Relaxed structures: In0.8125Ga0.1875As/AlSb on InAs(001)

Each layer is strained to the substrate's lattice, and an alloy is one quasirandom cell.

A superlattice of the two layers (Al24As24Ga5In19Sb24), relaxed in r2SCAN:
96
Lattice="8.6069 0 0 0 8.6069 0 0 0 36.4486" pbc="T T T"
Ga 4.327 4.335 0.713
In 8.583 4.33 0.717
In 4.326 8.584 0.726
In 8.577 8.58 0.772
As 2.253 4.31 2.087
As 6.356 4.405 2.184
As 2.171 8.606 2.223
As 6.425 8.501 2.319
In 2.197 2.196 3.669
In 6.415 2.189 3.674
In 2.189 6.415 3.675
Ga 6.412 6.414 3.686
As 8.509 6.437 5.043
As 0.003 2.159 5.122
As 4.305 2.25 5.245
As 4.395 6.355 5.164
Ga 4.324 4.318 6.613
In 8.591 4.319 6.608
In 4.32 8.588 6.622
In 8.587 8.584 6.611
As 2.254 4.316 8.007
As 6.356 4.302 8.035
As 2.16 8.601 8.126
As 6.445 0.001 8.157
In 2.196 2.196 9.609
In 6.416 2.194 9.617
In 2.195 6.417 9.601
In 6.413 6.413 9.609
As 8.6 2.169 11.087
As 0.002 6.436 11.055
As 4.317 2.254 11.217
As 4.302 6.354 11.188
Ga 4.317 4.323 12.62
In 8.587 4.321 12.604
In 4.32 8.59 12.616
In 8.583 8.587 12.576
As 2.246 4.306 13.993
As 2.138 0 14.073
As 6.359 4.399 14.074
As 6.46 8.506 14.154
In 2.17 2.175 15.543
In 6.437 2.17 15.537
In 2.166 6.434 15.547
Ga 6.433 6.433 15.539
As 8.502 6.43 16.968
As 4.402 6.454 17.007
As 4.307 2.153 17.096
As 8.603 2.17 17.056
Al 4.328 4.321 18.342
Al 8.581 4.318 18.335
Al 4.327 8.59 18.345
Al 8.581 8.589 18.298
Sb 2.149 4.327 19.867
Sb 6.457 4.304 19.919
Sb 2.139 8.583 19.853
Sb 6.467 8.605 19.904
Al 2.148 2.15 21.405
Al 2.147 6.457 21.446
Al 6.459 2.149 21.458
Al 6.459 6.457 21.462
Sb 4.29 2.148 22.993
Sb 0.014 2.151 23
Sb 0.004 6.456 23.016
Sb 4.299 6.458 23.008
Al 0.005 0.003 24.568
Al 4.299 0.003 24.565
Al 0.005 4.3 24.566
Al 4.299 4.3 24.562
Sb 2.153 0 26.129
Sb 6.455 0.001 26.122
Sb 2.151 4.304 26.13
Sb 6.456 4.302 26.124
Al 2.15 2.15 27.687
Al 6.458 2.15 27.685
Al 2.15 6.457 27.69
Al 6.458 6.457 27.687
Sb 4.304 2.151 29.238
Sb 4.303 6.456 29.246
Sb 0.001 2.143 29.251
Sb 0.002 6.464 29.258
Al 0.004 0.005 30.836
Al 4.301 0.005 30.802
Al 0.004 4.299 30.801
Al 4.301 4.299 30.799
Sb 6.456 4.298 32.348
Sb 2.174 0.014 32.393
Sb 6.435 0.006 32.377
Sb 2.153 4.29 32.364
Al 6.436 2.166 33.933
Al 2.173 6.442 33.92
Al 6.436 6.442 33.913
Al 2.175 2.166 33.973
Sb 8.605 6.471 35.411
Sb 8.587 2.136 35.464
Sb 4.328 2.243 35.545
Sb 4.307 6.37 35.491
